Relaxed surfaces of Cd4SbP3 (Pc)

Miller indices refer to the conventional cell with roughly a = 6.0 Å, b = 7.8 Å, c = 8.0 Å, beta = 90.5°. A slab's termination, or an adsorbate's site, needn't be the most stable one. Unless it was free, the lattice is the bulk crystal's, which may come from another functional.

A (100) slab (16 Cd, 12 P and 4 Sb atoms), relaxed in r2SCAN with the first 16 atoms held:
32
Lattice="7.7646 0 0 0 8.0146 0 0 0 24.9285" pbc="T T F"
P 2.489 3.185 10.028
P 5.276 7.192 10.028
Cd 1.134 1.031 10.549
Cd 6.631 5.039 10.549
Cd 4.714 2.919 11.242
Cd 3.05 6.926 11.242
Sb 6.387 0.693 11.714
Sb 1.377 4.701 11.714
P 2.398 0.611 13.214
P 5.366 4.618 13.214
Cd 0.886 2.719 13.769
Cd 6.879 6.727 13.769
Cd 4.707 1.056 14.28
Cd 3.057 5.063 14.28
P 6.234 3.167 14.644
P 1.53 7.175 14.644
P 2.371 0.672 7.022
P 5.394 4.679 7.022
Cd 0.75 2.434 7.844
Cd 7.014 6.441 7.844
Cd 4.488 1.261 8.322
Cd 3.277 5.268 8.322
P 6.197 3.266 8.546
P 1.568 7.273 8.546
P 2.405 3.218 16.18
P 5.36 7.225 16.18
Cd 0.893 1.052 16.493
Cd 6.872 5.06 16.493
Cd 4.737 2.554 16.969
Cd 3.028 6.561 16.969
Sb 6.393 0.626 18.069
Sb 1.372 4.633 18.069

A (010) slab (16 Cd, 12 P and 4 Sb atoms), relaxed in r2SCAN:
32
Lattice="6.0247 0 0 0.0775 8.0142 0 0 0 28.1371" pbc="T T F"
Sb 0.814 3.207 7.286
P 3.701 0.689 7.646
Cd 2.751 5.068 7.956
Cd 5.697 7.076 8.028
P 5.261 4.655 8.701
P 2.335 7.446 8.769
Cd 0.451 1.427 9.421
Cd 3.436 2.579 9.365
Cd 0.342 4.981 10.99
Cd 3.41 6.922 11.071
P 5.181 0.799 11.566
P 2.353 3.294 11.641
P 3.798 4.738 12.501
Sb 0.876 7.239 12.656
Cd 5.697 2.909 12.982
Cd 2.874 1.219 13.222
Cd 2.912 5.226 14.915
Cd 5.736 6.916 15.155
Sb 0.838 3.232 15.481
P 3.759 0.731 15.637
P 2.392 7.301 16.497
P 5.219 4.806 16.572
Cd 0.303 0.974 17.147
Cd 3.371 2.915 17.067
Cd 0.49 5.434 18.716
Cd 3.475 6.586 18.772
P 5.223 0.648 19.436
P 2.297 3.439 19.368
Cd 5.658 3.069 20.11
Cd 2.712 1.061 20.181
P 3.739 4.696 20.491
Sb 0.853 7.214 20.851

A (100) slab (16 Cd, 12 P and 4 Sb atoms), relaxed in r2SCAN with the first 16 atoms held:
32
Lattice="7.7646 0 0 0 8.0146 0 0 0 25.0207" pbc="T T F"
P 2.398 0.611 10.377
P 5.366 4.618 10.377
Cd 0.886 2.719 10.932
Cd 6.879 6.727 10.932
Cd 4.707 1.056 11.443
Cd 3.057 5.063 11.443
P 6.234 3.167 11.806
P 1.53 7.175 11.806
P 2.489 3.127 13.214
P 5.276 7.134 13.214
Cd 1.134 0.973 13.736
Cd 6.631 4.98 13.736
Cd 4.714 2.86 14.428
Cd 3.05 6.868 14.428
Sb 6.387 0.635 14.901
Sb 1.377 4.642 14.901
P 2.588 3.118 7.003
P 5.177 7.125 7.003
Cd 1.125 1.345 7.953
Cd 6.64 5.352 7.953
Cd 4.59 2.874 8.482
Cd 3.174 6.881 8.482
Sb 6.316 0.6 8.723
Sb 1.449 4.607 8.723
P 2.337 0.52 16.515
P 5.427 4.527 16.515
Cd 0.622 2.504 16.778
Cd 7.143 6.512 16.778
Cd 4.583 1.398 17.286
Cd 3.182 5.405 17.286
P 6.249 3.12 18.026
P 1.516 7.127 18.026

A (001) slab (16 Cd, 12 P and 4 Sb atoms), relaxed in r2SCAN with the first 14 atoms held:
32
Lattice="6.0247 0 0 0 7.7646 0 0 0 28.75" pbc="T T F"
Cd 0.261 3.05 11.372
P 5.069 5.276 11.627
P 3.661 1.53 11.653
P 2.217 2.398 13.09
Sb 0.716 6.387 13.159
Cd 5.573 1.134 13.485
Cd 3.279 4.707 13.546
Cd 2.752 0.886 15.204
Cd 0.222 4.714 15.379
P 5.03 2.489 15.634
P 3.622 6.234 15.661
P 2.178 5.366 17.097
Sb 0.677 1.377 17.166
Cd 5.534 6.631 17.492
P 5.14 2.502 7.514
P 3.819 6.18 7.603
Cd 3.205 0.822 7.686
Cd 0.087 4.775 7.852
P 2.332 5.37 9.033
Sb 0.792 1.464 9.09
Cd 3.505 3.154 9.55
Cd 5.425 6.909 9.627
Cd 2.685 6.892 11.151
Cd 3.296 3.051 17.539
Cd 2.464 6.983 19.216
Cd 0.464 3.263 19.285
P 3.53 1.507 19.63
P 5.115 5.319 19.669
Cd 5.783 0.961 20.774
Cd 2.965 4.654 20.883
P 2.135 2.32 21.143
Sb 0.614 6.24 21.503

A (111) slab (24 Cd, 18 P and 6 Sb atoms), relaxed in r2SCAN with the first 16 atoms held:
48
Lattice="9.8278 0 0 3.7408 9.3526 0 0 0 26.2611" pbc="T T F"
Cd 8.385 2.463 11.314
Cd 11.537 5.027 11.269
P 1.061 2.474 11.79
Cd 5.54 9.336 11.762
P 8.711 6.804 12.366
Cd 10.257 8.998 12.441
P 12.732 8.31 12.701
P 5.1 1.8 12.962
P 6.67 3.345 13.181
P 2.705 6.217 13.394
Sb 6.808 7.787 13.703
Cd 5.148 5.417 13.838
Cd 9.723 5.387 14.227
Sb 10.742 2.755 14.295
Cd 0.031 0.074 14.947
Cd 3.614 2.717 14.992
P 4.56 5.038 7.546
Cd 12.199 6.431 7.753
Cd 5.997 6.998 7.918
Cd 5.259 2.581 8.045
P 12.609 9.108 8.121
P 2.926 1.522 8.578
Cd 10.228 2.038 8.554
P 8.764 4.164 8.792
P 10.236 5.748 9.185
Sb 6.958 0.798 9.448
P 6.663 8.85 9.4
Cd 9.012 7.895 9.778
Sb 4.604 5.22 10.174
Cd 3.577 7.931 10.212
Cd 7.372 5.133 10.837
Cd 3.666 2.514 10.889
Cd 4.803 0.094 15.239
Cd 7.96 2.574 15.307
Cd 11.674 6.712 15.969
P 11.015 9.35 16.064
Cd 6.476 6.363 16.337
P 4.902 4.336 16.608
P 8.967 5.848 16.719
P 5.308 8.601 16.82
P 3.095 0.736 17.317
P 8.924 3.794 17.513
Cd 1.545 2.912 17.641
Cd 6.536 2.952 17.987
Sb 3.084 5.281 18.118
Cd 8.667 8.136 18.065
Cd 3.436 8.14 18.419
Sb 7.167 0.289 18.66
